Relaxed structures: P42/mnm MgF2(100) on R-3m NiBr2(0001)

4 cells of MgF2(100) on 5 of NiBr2(0001), with [001] along [1-100]; the film is strained by +4.2% and −0.7% in the plane and −1.4% along its normal. The learned potential PET-MAD placed the film on the substrate, for up to three pairs of terminations. DFT then relaxed up to 6 Å on each side of the interface, with the rest of the substrate held and the rest of the film rigid, and the same atoms of each slab alone.

The interface (30 Br, 64 F, 32 Mg and 15 Ni atoms), relaxed in r2SCAN+rVV10:
141
Lattice="0 6.3097 0 -9.1072 -3.1548 0 0 0 50.4" pbc="T T F"
Br -7.286 0 7.435
Br -3.643 0 7.435
Br 0 0 7.435
Br -5.464 3.155 7.435
Br -1.821 3.155 7.435
Ni -7.286 -2.103 8.854
Ni -5.464 1.052 8.854
Ni -1.821 1.052 8.854
Ni -3.643 4.206 8.854
Ni 0 4.206 8.854
Br -5.464 -1.052 10.273
Br -7.286 2.103 10.273
Br -3.643 2.103 10.273
Br 0 2.103 10.273
Br -1.821 5.258 10.273
Br -7.286 -2.103 13.506
Br -5.464 1.052 13.506
Br -1.821 1.052 13.506
Br -3.643 4.206 13.506
Br 0 4.206 13.506
Ni -5.464 -1.052 14.925
Ni -7.286 2.103 14.925
Ni -3.643 2.103 14.925
Ni 0 2.103 14.925
Ni -1.821 5.258 14.925
Br -7.286 0 16.344
Br -3.643 0 16.344
Br 0 0 16.344
Br -5.464 3.155 16.344
Br -1.821 3.155 16.344
Br -9.106 -1.059 19.583
Br -5.463 -1.054 19.585
Br -7.286 2.109 19.58
Br -3.646 2.1 19.582
Br -1.821 5.263 19.579
Ni -7.284 0.002 20.993
Ni -3.642 0.002 21.003
Ni -0.001 -0.001 21.006
Ni -5.466 3.151 21.003
Ni -1.821 3.152 20.989
Br -7.281 -2.101 22.43
Br -5.473 1.053 22.417
Br -1.826 1.054 22.435
Br -3.632 4.208 22.404
Br -0.003 4.208 22.394
F -8.878 -0.528 25.129
F -4.325 -0.519 25.13
F -8.883 2.635 25.133
F -4.325 2.624 25.13
Mg -8.243 -2.101 26.036
Mg -8.251 1.053 26.037
Mg -3.689 1.052 26.041
Mg -3.697 4.207 26.034
F -7.176 -0.521 26.873
F -2.624 -0.527 26.875
F -7.176 2.628 26.871
F -2.624 2.631 26.875
F -4.962 1.052 27.501
F -0.408 1.053 27.5
F -4.966 4.207 27.496
F -0.411 4.207 27.499
Mg -5.899 -0.525 28.347
Mg -5.899 2.629 28.347
Mg -1.345 2.629 28.348
Mg -1.345 5.785 28.347
F -6.816 -2.103 29.219
F -6.816 1.052 29.221
F -2.262 1.052 29.22
F -2.261 4.207 29.221
F -9.088 -0.525 29.757
F -4.534 -0.526 29.757
F -9.087 2.629 29.757
F -4.534 2.63 29.757
Mg -8.179 -2.102 30.633
Mg -8.179 1.053 30.633
Mg -3.626 1.053 30.633
Mg -3.626 4.207 30.633
F -7.28 -0.528 31.51
F -2.726 -0.528 31.51
F -7.28 2.627 31.51
F -2.726 2.627 31.51
F -5.006 1.05 32.014
F -0.452 1.05 32.014
F -5.006 4.205 32.014
F -0.452 4.205 32.014
Mg -5.903 -0.525 32.894
Mg -5.903 2.63 32.894
Mg -1.349 2.63 32.894
Mg -1.349 5.785 32.894
F -6.8 -2.1 33.774
F -6.8 1.055 33.774
F -2.246 1.055 33.774
F -2.246 4.21 33.774
F -9.081 -0.522 34.279
F -4.527 -0.521 34.279
F -9.081 2.633 34.279
F -4.527 2.633 34.279
Mg -8.179 -2.102 35.156
Mg -8.179 1.053 35.156
Mg -3.626 1.053 35.156
Mg -3.626 4.207 35.156
F -7.28 -0.528 36.033
F -2.726 -0.528 36.033
F -7.28 2.627 36.033
F -2.726 2.627 36.033
F -5.006 1.05 36.537
F -0.452 1.05 36.537
F -5.006 4.205 36.537
F -0.452 4.205 36.537
Mg -5.903 -0.525 37.417
Mg -5.903 2.63 37.417
Mg -1.349 2.63 37.417
Mg -1.349 5.785 37.417
F -6.809 -2.103 38.297
F -6.809 1.052 38.297
F -2.255 1.052 38.297
F -2.255 4.206 38.297
F -9.091 -0.526 38.822
F -4.537 -0.526 38.822
F -9.091 2.629 38.822
F -4.537 2.628 38.822
Mg -8.181 -2.104 39.697
Mg -8.181 1.051 39.697
Mg -3.627 1.051 39.697
Mg -3.627 4.205 39.697
F -7.251 -0.527 40.562
F -2.697 -0.527 40.562
F -7.251 2.628 40.562
F -2.697 2.628 40.562
F -4.912 1.053 41.169
F -0.358 1.053 41.169
F -4.912 4.207 41.169
F -0.358 4.207 41.169
Mg -5.974 -0.527 42.018
Mg -5.974 2.627 42.018
Mg -1.42 2.627 42.018
Mg -1.42 5.782 42.018
F -6.567 -2.106 42.96
F -6.567 1.049 42.96
F -2.014 1.049 42.96
F -2.014 4.204 42.96

The strained slab of P42/mnm MgF2(100) alone (64 F and 32 Mg atoms), relaxed in r2SCAN+rVV10:
96
Lattice="0 6.3097 0 -9.1072 -3.1548 0 0 0 32" pbc="T T F"
F -8.854 -0.526 7.082
F -4.3 -0.526 7.082
F -8.854 2.629 7.082
F -4.3 2.629 7.082
Mg -8.251 -2.103 8.009
Mg -8.251 1.051 8.009
Mg -3.697 1.051 8.009
Mg -3.697 4.206 8.009
F -7.184 -0.526 8.855
F -2.631 -0.526 8.855
F -7.184 2.629 8.855
F -2.631 2.629 8.855
F -4.97 1.051 9.466
F -0.416 1.051 9.466
F -4.97 4.206 9.466
F -0.416 4.206 9.466
Mg -5.901 -0.526 10.323
Mg -5.901 2.629 10.323
Mg -1.347 2.629 10.323
Mg -1.347 5.784 10.323
F -6.811 -2.103 11.199
F -6.811 1.051 11.199
F -2.258 1.051 11.199
F -2.258 4.206 11.199
F -9.087 -0.525 11.73
F -4.533 -0.525 11.73
F -9.087 2.629 11.73
F -4.533 2.629 11.73
Mg -8.179 -2.102 12.608
Mg -8.179 1.052 12.608
Mg -3.625 1.052 12.608
Mg -3.625 4.207 12.608
F -7.279 -0.528 13.485
F -2.726 -0.528 13.485
F -7.279 2.627 13.485
F -2.726 2.627 13.485
F -5.005 1.05 13.989
F -0.452 1.05 13.989
F -5.005 4.205 13.989
F -0.452 4.205 13.989
Mg -5.902 -0.525 14.869
Mg -5.902 2.63 14.869
Mg -1.349 2.63 14.869
Mg -1.349 5.785 14.869
F -6.8 -2.1 15.749
F -6.8 1.054 15.749
F -2.246 1.054 15.749
F -2.246 4.209 15.749
F -9.08 -0.522 16.255
F -4.526 -0.522 16.255
F -9.08 2.633 16.255
F -4.526 2.633 16.255
Mg -8.179 -2.102 17.132
Mg -8.179 1.052 17.132
Mg -3.625 1.052 17.132
Mg -3.625 4.207 17.132
F -7.279 -0.528 18.009
F -2.726 -0.528 18.009
F -7.279 2.627 18.009
F -2.726 2.627 18.009
F -5.005 1.05 18.513
F -0.452 1.05 18.513
F -5.005 4.205 18.513
F -0.452 4.205 18.513
Mg -5.902 -0.525 19.392
Mg -5.902 2.63 19.392
Mg -1.349 2.63 19.392
Mg -1.349 5.785 19.392
F -6.808 -2.103 20.273
F -6.808 1.051 20.273
F -2.255 1.051 20.273
F -2.255 4.206 20.273
F -9.09 -0.527 20.798
F -4.537 -0.527 20.798
F -9.09 2.628 20.798
F -4.537 2.628 20.798
Mg -8.181 -2.104 21.673
Mg -8.181 1.05 21.673
Mg -3.627 1.05 21.673
Mg -3.627 4.205 21.673
F -7.25 -0.527 22.538
F -2.696 -0.527 22.538
F -7.25 2.628 22.538
F -2.696 2.627 22.538
F -4.911 1.052 23.145
F -0.358 1.052 23.145
F -4.911 4.207 23.145
F -0.358 4.207 23.145
Mg -5.973 -0.527 23.994
Mg -5.973 2.627 23.994
Mg -1.42 2.627 23.994
Mg -1.42 5.782 23.994
F -6.567 -2.106 24.935
F -6.567 1.049 24.935
F -2.013 1.049 24.935
F -2.013 4.204 24.935
